Relaxed structures: Fm-3m Pb(100) on Ibam SiS2(010)

5 cells of Pb(100) on 2 of SiS2(010), with [031] along [101]; the film is strained by +0.6% and −0.4% in the plane and +0.0% along its normal. The learned potential PET-MAD placed the film on the substrate, for up to three pairs of terminations. DFT then relaxed up to 6 Å on each side of the interface, with the rest of the substrate held and the rest of the film rigid, and the same atoms of each slab alone.

The interface (Pb25S32Si16), relaxed in r2SCAN+rVV10:
73
Lattice="5.5245 5.5796 0 -5.5245 5.5796 0 0 0 43.2" pbc="T T F"
S -0.003 3.941 6.739
S -2.764 7.226 6.735
S 2.76 7.226 6.735
S -0.003 9.521 6.739
Si -1.384 2.793 7.889
Si 1.379 2.792 7.889
Si -1.384 8.373 7.889
Si 1.379 8.372 7.889
S -0.002 1.631 9.025
S -2.765 3.947 9.031
S 2.759 3.947 9.031
S -0.002 7.21 9.025
S 0 4.412 11.599
S -2.762 6.747 11.599
S 2.762 6.747 11.599
S 0 9.992 11.599
Si -4.143 5.58 12.727
Si -1.381 5.58 12.727
Si 1.381 5.58 12.727
Si 4.143 5.58 12.727
S 0 1.167 13.856
S -2.762 4.412 13.856
S 2.762 4.412 13.856
S 0 6.747 13.856
S 0 3.957 16.346
S -2.762 7.202 16.346
S 2.762 7.202 16.346
S 0 9.537 16.346
Si -1.381 2.79 17.474
Si 1.381 2.79 17.474
Si -1.381 8.369 17.474
Si 1.381 8.369 17.474
S 0 1.623 18.602
S -2.762 3.957 18.602
S 2.762 3.957 18.602
S 0 7.202 18.602
S -0.021 4.408 21.059
S 2.779 6.746 21.06
S -2.783 6.757 21.082
S 0.018 9.977 21.08
Si -4.145 5.577 22.225
Si -1.385 5.594 22.195
Si 1.379 5.577 22.164
Si 4.144 5.559 22.194
S 2.741 4.382 23.292
S 0.018 6.77 23.295
S -0.022 1.125 23.376
S -2.745 4.449 23.375
Pb -1.402 2.79 26.776
Pb 3.011 5.048 26.767
Pb -0.294 6.116 26.768
Pb -3.561 7.28 26.767
Pb 0.755 9.465 26.767
Pb -0.284 0.567 29.015
Pb 0.808 3.905 29.037
Pb -2.525 5.015 29.014
Pb 1.907 7.257 29.037
Pb -1.405 8.372 29.045
Pb -1.403 2.792 31.413
Pb 3.016 5.023 31.413
Pb -0.298 6.139 31.413
Pb -3.613 7.255 31.413
Pb 0.806 9.487 31.413
Pb -0.302 0.556 33.964
Pb 0.803 3.904 33.964
Pb -2.512 5.02 33.964
Pb 1.908 7.252 33.964
Pb -1.407 8.368 33.964
Pb -1.404 2.787 36.312
Pb 3.016 5.019 36.312
Pb -0.299 6.135 36.312
Pb -3.613 7.251 36.312
Pb 0.806 9.483 36.312

The strained slab of Fm-3m Pb(100) alone (Pb25), relaxed in r2SCAN+rVV10:
25
Lattice="5.5245 5.5796 0 -5.5245 5.5796 0 0 0 23.04" pbc="T T F"
Pb -1.397 2.792 6.866
Pb 3.023 5.025 6.864
Pb -0.294 6.142 6.864
Pb -3.603 7.258 6.865
Pb 0.807 9.487 6.865
Pb -0.292 0.562 9.119
Pb 0.812 3.91 9.118
Pb -2.505 5.024 9.118
Pb 1.915 7.256 9.119
Pb -1.399 8.373 9.121
Pb -1.395 2.793 11.527
Pb 3.024 5.025 11.527
Pb -0.29 6.141 11.527
Pb -3.605 7.257 11.527
Pb 0.815 9.488 11.527
Pb -0.294 0.558 14.079
Pb 0.811 3.905 14.079
Pb -2.503 5.021 14.079
Pb 1.916 7.253 14.079
Pb -1.399 8.369 14.079
Pb -1.395 2.788 16.426
Pb 3.024 5.02 16.426
Pb -0.291 6.136 16.426
Pb -3.605 7.252 16.426
Pb 0.814 9.484 16.426
